Relaxed structures from a DFT study of Ga on Al's site at the threading screw (c-type) dislocation in AlN (P63mc)

They can include metastable forms and reference structures, such as a clean host or a free molecule. Learned potentials proposed many of the starting structures, and made any amorphous part.

The defect in the dipole's cell (Al335GaN336, charge -1, net moment 1 μB), relaxed in r2SCAN:
672
Lattice="17.0646 -18.8737 2.4891 20.2065 18.8737 -2.4891 0 0 9.9566" pbc="T T T"
N 17.378 11.672 -1.351
N 26.643 11.685 -1.426
N 15.834 14.34 -1.359
N 20.458 11.694 -1.222
N 23.551 11.697 -1.247
N 18.905 14.408 -1.132
N 22.003 14.406 -1.071
Al 14.234 9.885 -1.033
Al 26.672 9.881 -0.878
Al 15.794 12.553 -0.854
Al 15.804 7.22 -0.829
Al 17.352 9.886 -0.779
N 20.442 17.114 -0.832
Al 18.903 7.191 -0.65
Al 25.119 7.191 -0.743
Al 20.452 9.891 -0.664
Al 23.56 9.891 -0.697
Al 25.116 12.581 -0.687
Al 17.352 4.503 -0.555
Al 22.01 7.192 -0.62
Al 18.894 12.591 -0.647
Al 22.004 12.589 -0.591
Al 17.325 15.288 -0.564
Al 20.459 4.497 -0.459
Al 23.577 4.496 -0.506
Al 20.442 15.284 -0.421
Al 18.912 1.809 -0.224
Al 22.027 1.806 -0.207
N 31.144 1.886 -0.115
N 4.909 4.507 -0.122
Al 23.541 -0.878 0.143
Al 1.786 0.887 0.06
Al 4.888 0.885 0.072
Al 35.932 0.886 0.088
N 7.976 4.612 0.087
Al 14.127 -0.922 0.199
Al 7.933 0.928 0.239
Al 32.714 0.936 0.173
N 9.33 2.072 0.162
N 32.818 4.522 0.169
Al 26.603 -0.913 0.328
N 9.596 7.2 0.397
Al 15.775 -3.578 0.494
Al 6.447 3.596 0.468
N 11.155 9.881 0.54
N 11.069 -4.498 0.594
Al 25.098 -3.588 0.551
Ga 29.676 -1.173 0.645
N 11.157 4.497 0.583
N 29.79 -4.525 0.657
Al 11.06 1.498 0.665
N 29.685 4.505 0.667
Al 12.671 -3.527 0.82
Al 7.976 6.346 0.8
N 12.709 7.196 0.755
Al 26.613 -6.341 0.899
Al 31.295 3.528 0.853
Al 9.444 3.768 0.874
N 28.184 7.199 0.879
N 14.261 9.886 0.868
N 7.977 -4.484 1.046
Al 28.122 -3.728 0.972
N 31.476 -1.914 1.041
N 12.872 1.957 1.036
N 26.633 9.882 1.021
N 15.815 12.586 1.041
N 14.282 4.548 1.094
N 26.607 4.502 1.138
N 15.819 7.204 1.071
N 17.365 9.893 1.12
Al 11.133 -6.283 1.172
N 9.558 -1.738 1.211
Al 11.117 6.299 1.161
N 18.903 7.18 1.25
N 25.078 7.197 1.153
N 20.451 9.896 1.237
N 23.54 9.901 1.203
N 25.091 12.599 1.215
Al 9.573 -8.99 1.311
Al 29.745 -6.304 1.257
N 4.898 -4.473 1.332
N 17.348 4.47 1.344
Al 29.776 6.278 1.27
N 21.994 7.187 1.281
Al 12.674 8.993 1.311
N 18.907 12.608 1.253
N 21.998 12.605 1.309
N 17.358 15.319 1.329
N 28.121 1.774 1.428
N 20.444 4.473 1.442
N 23.539 4.481 1.397
Al 8.016 -6.3 1.543
Al 9.564 -3.619 1.503
N 6.424 -1.773 1.514
Al 28.222 8.984 1.462
Al 14.229 11.682 1.456
N 20.451 15.308 1.478
Al 31.301 -3.639 1.579
N 3.343 -1.766 1.646
N 34.392 -1.733 1.566
N 15.773 1.746 1.581
N 25.052 1.78 1.597
Al 28.186 3.642 1.634
Al 12.704 3.677 1.554
Al 14.237 6.341 1.57
Al 26.656 6.307 1.645
Al 15.79 9.003 1.611
N 18.884 1.767 1.677
N 21.988 1.77 1.695
Al 25.103 8.989 1.715
Al 17.342 11.687 1.726
Al 26.651 11.654 1.657
Al 15.778 14.381 1.691
Al 17.337 6.295 1.81
Al 18.895 8.988 1.791
Al 22 8.992 1.829
Al 23.551 11.688 1.831
Al 6.464 -3.608 1.903
Al 15.775 3.605 1.915
Al 20.447 6.293 1.914
Al 23.553 6.298 1.868
Al 20.444 11.691 1.854
Al 18.879 14.391 1.943
N 17.311 -0.93 1.996
N 20.438 -0.923 1.995
N 23.556 -0.925 2.049
N 1.788 0.929 1.96
N 4.894 0.932 1.977
N 35.935 0.941 1.983
Al 25.107 3.614 1.984
Al 21.995 14.383 2.005
Al 3.351 -3.597 2.056
N 14.102 -0.976 2.119
N 7.939 0.941 2.103
N 32.717 1.021 2.094
Al 18.888 3.6 2.08
Al 21.998 3.602 2.101
Al 7.878 -0.886 2.212
N 26.66 -0.929 2.209
Al 32.77 -0.901 2.175
Al 10.671 -0.723 2.191
Al 14.14 0.946 2.187
Al 20.431 17.075 2.242
N 18.862 -14.373 2.309
N 18.879 -3.609 2.265
N 21.996 -3.609 2.291
Al 1.785 -0.905 2.347
Al 4.884 -0.909 2.318
Al 35.937 -0.901 2.329
Al 29.282 0.577 2.277
Al 17.322 0.91 2.34
Al 26.524 0.909 2.305
N 15.737 -14.369 2.39
N 20.434 -6.292 2.442
N 15.758 -3.616 2.389
Al 20.438 0.911 2.381
Al 23.533 0.917 2.389
N 10.966 0.993 2.421
N 6.468 3.621 2.374
N 17.313 -11.684 2.496
N 20.424 -11.677 2.473
N 18.875 -8.986 2.513
N 17.322 -6.296 2.49
N 23.55 -6.298 2.546
N 25.112 -3.613 2.455
N 23.52 -11.649 2.598
N 15.767 -8.996 2.622
N 21.982 -8.976 2.551
N 14.198 -11.669 2.671
N 25.099 -9 2.735
N 14.211 -6.335 2.686
N 12.642 -3.679 2.725
Al 15.75 -1.767 2.73
Al 18.881 -1.779 2.673
Al 21.999 -1.779 2.7
Al 3.341 1.783 2.652
Al 34.37 1.781 2.725
N 9.549 3.693 2.733
N 8.021 6.323 2.7
Al 17.305 -15.293 2.844
Al 20.412 -15.295 2.835
N 26.651 -6.332 2.797
N 28.199 -3.698 2.85
Al 25.115 -1.773 2.836
Al 6.426 1.785 2.76
N 31.279 3.717 2.75
N 12.641 -8.986 2.874
Al 20.439 -4.474 2.921
N 29.786 -1.071 2.887
Al 14.193 -15.293 2.995
Al 18.871 -12.597 3.015
N 11.07 -11.672 2.978
Al 17.335 -4.476 2.968
Al 23.544 -4.476 3.016
Al 9.488 1.848 3.036
Al 4.9 4.484 2.953
Al 15.767 -12.595 3.11
Al 21.966 -12.587 3.069
Al 17.333 -9.897 3.133
Al 20.427 -9.886 3.101
Al 18.885 -7.182 3.069
Al 21.981 -7.174 3.101
N 11.085 -6.297 3.073
N 11.158 6.273 3.062
Al 23.514 -9.872 3.221
N 9.533 -8.983 3.209
Al 15.793 -7.202 3.187
N 29.783 -6.301 3.16
Al 14.247 -4.536 3.173
Al 7.972 4.52 3.218
Al 32.883 4.543 3.214
N 29.734 6.317 3.171
N 12.71 8.966 3.211
Al 14.229 -9.888 3.311
Al 25.074 -7.2 3.284
Al 26.614 -4.526 3.302
Al 12.731 -1.956 3.311
Al 28.221 -1.883 3.256
Al 31.341 1.98 3.298
Al 12.665 -12.584 3.352
N 7.956 -6.326 3.443
N 9.424 -3.723 3.372
N 28.191 8.999 3.362
N 14.27 11.664 3.354
Al 26.633 -9.881 3.472
Al 12.68 -7.199 3.469
N 31.33 -3.566 3.478
N 12.673 3.521 3.453
N 28.056 3.782 3.485
N 14.252 6.269 3.465
N 26.599 6.351 3.546
Al 9.564 7.189 3.468
N 15.813 8.971 3.509
Al 11.121 -9.895 3.611
Al 28.191 -7.193 3.583
N 25.077 9.006 3.616
Al 11.124 9.884 3.621
N 17.374 11.672 3.623
N 26.634 11.676 3.558
N 15.851 14.362 3.575
Al 11.103 -4.51 3.659
Al 11.073 4.494 3.68
Al 29.748 4.523 3.742
N 17.352 6.266 3.709
N 18.909 8.973 3.69
N 21.997 8.988 3.731
N 23.547 11.705 3.732
Al 9.567 -7.206 3.829
Al 29.738 -4.512 3.755
N 6.427 -3.574 3.812
N 10.965 -1.376 3.79
N 29.592 1.446 3.79
N 15.79 3.561 3.806
N 20.446 6.274 3.814
N 23.533 6.285 3.77
Al 12.664 7.188 3.844
N 20.457 11.693 3.756
N 18.911 14.399 3.846
N 25.071 3.589 3.895
Al 28.216 7.208 3.948
Al 14.229 9.88 3.948
N 22.007 14.408 3.907
N 3.337 -3.569 3.956
N 18.89 3.573 3.978
N 21.984 3.575 4.001
N 7.902 -0.869 4.059
N 32.816 -0.829 4.079
N 14.133 0.866 4.102
Al 14.201 4.487 4.148
Al 15.779 7.189 4.148
Al 26.661 9.882 4.104
Al 15.796 12.569 4.109
N 20.46 17.11 4.144
Al 7.965 -4.592 4.161
Al 9.286 -2.054 4.197
Al 31.137 -1.754 4.183
N 1.789 -0.875 4.246
N 4.877 -0.876 4.217
N 35.954 -0.867 4.223
N 17.316 0.877 4.233
N 26.534 0.879 4.153
Al 27.926 2.078 4.249
Al 25.087 7.229 4.239
Al 17.342 9.881 4.196
N 20.432 0.882 4.28
N 23.521 0.884 4.289
Al 12.473 1.769 4.263
Al 26.602 4.614 4.267
Al 18.888 7.188 4.326
Al 20.445 9.891 4.314
Al 23.549 9.903 4.283
Al 18.894 12.585 4.331
Al 25.114 12.586 4.292
Al 4.896 -4.5 4.41
Al 17.319 4.493 4.42
Al 21.994 7.198 4.36
Al 22.001 12.592 4.388
Al 17.338 15.273 4.417
Al 20.437 4.498 4.518
Al 23.541 4.507 4.474
Al 6.426 -1.807 4.649
N 15.814 -1.822 4.626
N 18.903 -1.808 4.572
N 22.015 -1.808 4.599
Al 34.347 -1.788 4.607
N 3.377 1.811 4.552
Al 15.716 1.803 4.601
N 34.464 1.844 4.615
Al 20.448 15.282 4.556
N 17.307 -15.255 4.743
N 20.421 -15.26 4.736
Al 3.337 -1.805 4.73
N 25.149 -1.811 4.737
N 6.514 1.808 4.662
Al 18.87 1.808 4.747
Al 25.074 1.817 4.74
N 20.45 -4.495 4.822
Al 21.983 1.811 4.781
N 14.188 -15.238 4.89
N 18.875 -12.575 4.915
N 17.339 -4.503 4.868
N 23.571 -4.5 4.92
N 9.696 1.853 4.894
N 4.936 4.498 4.856
N 15.76 -12.566 5.01
N 21.983 -12.571 4.97
N 17.331 -9.891 5.032
N 20.437 -9.882 5.002
N 18.889 -7.191 4.969
N 21.999 -7.186 5.003
Al 1.813 0.888 5.038
Al 17.295 -17.088 5.142
N 23.541 -9.879 5.12
N 15.793 -7.221 5.086
N 14.272 -4.609 5.069
N 12.917 -2.07 5.144
N 28.296 -1.866 5.141
Al 17.357 -0.881 5.068
Al 20.455 -0.882 5.071
Al 23.568 -0.879 5.122
Al 4.928 0.882 5.061
Al 35.991 0.891 5.056
N 31.591 2.114 5.114
N 8.056 4.511 5.109
N 32.917 4.638 5.109
N 12.651 -12.522 5.242
N 14.212 -9.868 5.209
N 25.107 -7.211 5.181
N 26.673 -4.539 5.191
Al 14.313 -0.926 5.225
Al 8.123 0.922 5.168
Al 32.959 0.939 5.205
Al 18.899 -3.576 5.344
Al 26.724 -0.905 5.296
Al 18.866 -14.394 5.386
N 26.666 -9.895 5.371
N 12.652 -7.198 5.371
Al 22.003 -3.576 5.37
N 9.61 7.187 5.366
Al 15.762 -14.392 5.469
N 11.092 -9.877 5.511
N 28.233 -7.213 5.483
Al 20.441 -6.274 5.521
Al 15.8 -3.593 5.456
Al 25.11 -3.579 5.543
Al 6.473 3.578 5.463
N 11.157 9.872 5.519
Al 17.33 -11.695 5.574
Al 20.423 -11.687 5.551
Al 18.885 -8.984 5.59
Al 21.978 -8.975 5.631
Al 17.346 -6.283 5.564
Al 23.543 -6.278 5.625
N 11.091 -4.495 5.559
N 29.81 -4.528 5.644
Al 11.185 -1.498 5.643
Al 29.869 1.502 5.612
N 11.179 4.495 5.574
N 29.739 4.521 5.635
Al 14.233 -11.67 5.744
Al 23.511 -11.673 5.685
Al 15.798 -8.999 5.701
N 9.539 -7.193 5.73
N 12.706 7.183 5.741
Al 25.08 -8.992 5.814
Al 14.272 -6.345 5.778
Al 9.578 3.525 5.795
Al 8.016 6.29 5.771
N 28.188 7.215 5.849
N 14.263 9.872 5.846
Al 26.638 -6.305 5.872
Al 12.803 -3.767 5.854
Al 28.198 -3.587 5.901
Al 31.453 3.773 5.885
Al 12.68 -8.991 5.952
N 9.374 -1.956 6.009
N 14.271 4.481 6.031
N 15.813 7.182 6.044
N 26.644 9.905 6.003
N 15.848 12.534 6.009
Al 11.124 -11.674 6.064
Al 11.131 -6.298 6.136
N 7.965 -4.546 6.066
N 31.373 -1.795 6.126
N 28.043 1.963 6.065
N 25.08 7.216 6.14
N 17.372 9.87 6.095
N 12.689 1.736 6.198
N 26.615 4.56 6.169
Al 11.115 6.28 6.152
Al 29.781 6.3 6.24
N 18.906 7.175 6.227
N 20.455 9.893 6.216
N 23.544 9.909 6.183
N 18.917 12.597 6.233
N 25.103 12.611 6.192
Al 9.575 -8.988 6.286
Al 29.743 -6.297 6.253
N 4.898 -4.466 6.31
N 17.349 4.473 6.323
N 21.997 7.187 6.261
Al 12.676 8.982 6.29
N 22.006 12.608 6.288
N 17.379 15.299 6.326
N 20.451 4.472 6.42
N 23.547 4.477 6.375
Al 28.229 8.998 6.44
Al 14.239 11.669 6.425
Al 8.01 -6.337 6.545
Al 9.543 -3.676 6.529
Al 31.326 -3.632 6.503
N 34.439 -1.77 6.511
N 6.474 -1.744 6.546
N 15.823 1.774 6.505
Al 12.683 3.618 6.487
Al 14.233 6.297 6.525
N 20.466 15.307 6.456
N 3.361 -1.762 6.632
N 18.904 1.77 6.649
N 25.133 1.757 6.636
Al 28.2 3.663 6.611
Al 26.663 6.346 6.649
Al 15.79 8.986 6.584
Al 26.675 11.689 6.635
N 22.01 1.77 6.682
Al 25.109 9.008 6.699
Al 17.361 11.656 6.706
Al 15.839 14.29 6.697
Al 17.34 6.294 6.788
Al 23.56 6.298 6.846
Al 18.902 8.98 6.769
Al 22.006 8.993 6.808
Al 20.454 11.687 6.834
Al 23.562 11.696 6.809
Al 6.471 -3.602 6.882
Al 30.046 -0.878 6.932
N 1.82 0.929 6.939
Al 15.783 3.609 6.892
Al 20.452 6.291 6.893
Al 18.903 14.381 6.924
N 17.333 -17.054 7.04
Al 3.356 -3.594 7.038
N 17.353 -0.929 6.974
N 20.457 -0.922 6.973
N 23.571 -0.928 7.018
N 4.94 0.933 6.956
N 35.995 0.939 6.96
Al 25.124 3.61 6.966
Al 22.01 14.386 6.984
N 14.307 -0.941 7.09
N 32.971 0.945 7.065
N 8.148 0.977 7.088
Al 18.896 3.602 7.055
Al 22.009 3.601 7.085
N 18.892 -3.609 7.245
Al 8.104 -0.944 7.156
N 26.736 -0.944 7.203
Al 32.927 -0.889 7.165
Al 11.58 0.716 7.177
Al 14.371 0.886 7.201
Al 20.452 17.075 7.222
N 18.881 -14.372 7.287
N 22.004 -3.61 7.27
Al 1.803 -0.905 7.326
Al 4.922 -0.907 7.301
Al 35.966 -0.903 7.301
N 30.028 0.847 7.262
Al 17.362 0.912 7.315
Al 26.799 0.972 7.264
N 15.77 -14.356 7.369
N 20.44 -6.295 7.421
N 15.78 -3.619 7.362
N 25.118 -3.614 7.44
N 11.277 -1 7.405
Al 20.46 0.912 7.359
Al 23.582 0.912 7.363
N 6.49 3.617 7.358
N 17.326 -11.678 7.474
N 20.437 -11.682 7.452
N 18.882 -8.987 7.491
N 21.991 -8.986 7.531
N 17.332 -6.297 7.466
N 23.553 -6.301 7.526
N 23.545 -11.681 7.582
N 14.226 -11.631 7.644
N 15.778 -8.984 7.601
Al 3.37 1.783 7.628
N 25.102 -9.011 7.711
N 14.227 -6.32 7.679
N 12.698 -3.694 7.714
Al 18.905 -1.779 7.655
Al 22.012 -1.778 7.676
Al 6.499 1.768 7.696
Al 34.45 1.785 7.744
N 9.607 3.677 7.701
N 31.333 3.676 7.737
N 8.034 6.333 7.663
Al 17.326 -15.291 7.823
Al 20.431 -15.296 7.813
N 26.652 -6.356 7.764
N 28.202 -3.739 7.782
Al 15.82 -1.784 7.751
Al 25.129 -1.759 7.787
N 12.648 -8.973 7.853
Al 17.348 -4.481 7.943
Al 20.446 -4.477 7.9
Al 4.913 4.478 7.935
Al 14.228 -15.275 7.959
Al 18.881 -12.596 7.994
N 11.089 -11.651 7.967
Al 18.891 -7.184 8.047
N 11.09 -6.271 8.038
Al 23.547 -4.477 7.998
Al 12.759 -1.849 8.021
Al 31.37 1.794 7.976
Al 15.781 -12.584 8.085
Al 21.978 -12.597 8.051
Al 17.339 -9.893 8.112
Al 20.433 -9.89 8.08
Al 21.986 -7.18 8.08
Al 8.001 4.534 8.147
N 11.162 6.294 8.054
N 29.736 6.269 8.14
Al 23.524 -9.893 8.197
N 9.539 -8.962 8.188
Al 15.804 -7.195 8.175
N 29.783 -6.316 8.151
Al 14.275 -4.519 8.201
Al 32.9 4.505 8.233
N 12.713 8.977 8.189
Al 12.71 -12.521 8.342
Al 14.241 -9.866 8.292
Al 25.074 -7.212 8.258
Al 26.617 -4.556 8.254
Al 28.123 -1.995 8.331
Al 9.518 1.955 8.286
N 28.196 8.98 8.34
N 14.273 11.663 8.325
Al 26.635 -9.895 8.448
Al 12.684 -7.186 8.443
N 7.997 -6.267 8.44
N 31.45 -3.749 8.383
N 9.575 -3.522 8.427
N 12.825 3.721 8.357
N 14.293 6.324 8.426
N 28.215 3.486 8.522
N 26.65 6.277 8.542
Al 9.566 7.193 8.451
N 15.824 8.989 8.485
Al 11.125 -9.876 8.593
Al 28.19 -7.203 8.565
N 29.866 -1.476 8.599
Al 11.146 4.508 8.64
N 25.095 8.985 8.596
Al 11.124 9.88 8.598
Al 11.174 -4.493 8.657
Al 29.767 -4.505 8.71
Al 29.815 4.465 8.727
N 17.366 6.275 8.691
N 23.55 6.274 8.745
N 18.916 8.974 8.67
N 22.004 8.984 8.709
Al 9.584 -7.185 8.82
N 6.457 -3.559 8.774
N 11.285 1.373 8.772
N 15.823 3.575 8.802
N 20.459 6.273 8.793
Al 12.681 7.202 8.81
N 3.356 -3.567 8.937
N 25.105 3.568 8.857
Al 28.236 7.184 8.939
N 32.924 -0.869 9.024
N 14.35 0.868 9.048
N 18.913 3.573 8.955
N 22.009 3.574 8.983
Al 8.044 -4.485 9.12
N 8.112 -0.864 9.071
Al 14.283 4.592 9.147
Al 31.511 -2.046 9.163
Al 9.77 -1.768 9.232
N 1.809 -0.875 9.225
N 4.929 -0.874 9.194
N 35.98 -0.87 9.201
N 17.375 0.878 9.215
N 26.771 0.878 9.191
Al 12.963 2.053 9.181
Al 26.7 4.481 9.212
N 20.465 0.881 9.258
N 23.581 0.877 9.256
Al 4.925 -4.488 9.386
N 3.344 1.813 9.527
Al 28.401 1.765 9.495
Al 6.528 -1.8 9.567
N 18.878 -1.806 9.556
N 21.995 -1.807 9.577
Al 34.407 -1.792 9.622
N 6.434 1.825 9.592
Al 15.822 1.809 9.642
N 34.351 1.815 9.648
N 17.323 -15.254 9.724
N 20.435 -15.26 9.713
Al 3.37 -1.801 9.701
N 15.739 -1.807 9.653
N 25.086 -1.817 9.687
Al 25.177 1.805 9.651
N 17.315 -4.495 9.847
N 20.438 -4.494 9.801
N 14.213 -15.245 9.865
N 18.878 -12.572 9.894
N 18.878 -7.187 9.949
N 23.555 -4.505 9.898
N 12.558 -1.854 9.879
N 15.764 -12.563 9.986
N 21.987 -12.576 9.95
N 17.324 -9.882 10.012
N 20.433 -9.882 9.981
N 21.99 -7.188 9.98
Al 17.326 -17.088 10.125
N 23.536 -9.884 10.095
N 15.768 -7.193 10.072
N 14.194 -4.513 10.091
Al 17.323 -0.879 10.057
Al 20.44 -0.882 10.051
N 12.661 -12.548 10.24
N 14.208 -9.869 10.191
N 25.089 -7.231 10.157
N 26.627 -4.608 10.152
N 27.969 -2.076 10.168
N 26.664 -9.896 10.35
N 12.637 -7.192 10.341
Al 18.884 -3.575 10.322
Al 21.992 -3.576 10.348
Al 15.773 -14.387 10.443
Al 18.876 -14.393 10.365
Al 20.426 -11.688 10.529
N 11.089 -9.886 10.491
N 28.223 -7.219 10.467
Al 17.334 -6.276 10.547
Al 20.434 -6.273 10.499
Al 17.329 -11.689 10.552
Al 18.881 -8.981 10.569
Al 21.975 -8.976 10.607
Al 23.535 -6.282 10.601
Al 14.235 -11.674 10.731
Al 23.516 -11.676 10.655
Al 15.786 -8.985 10.681
N 9.541 -7.19 10.717
Al 25.073 -9.002 10.791
Al 14.23 -6.293 10.751
Al 12.675 -8.986 10.931
Al 11.121 -11.69 11.037
N 17.291 -17.06 12.027
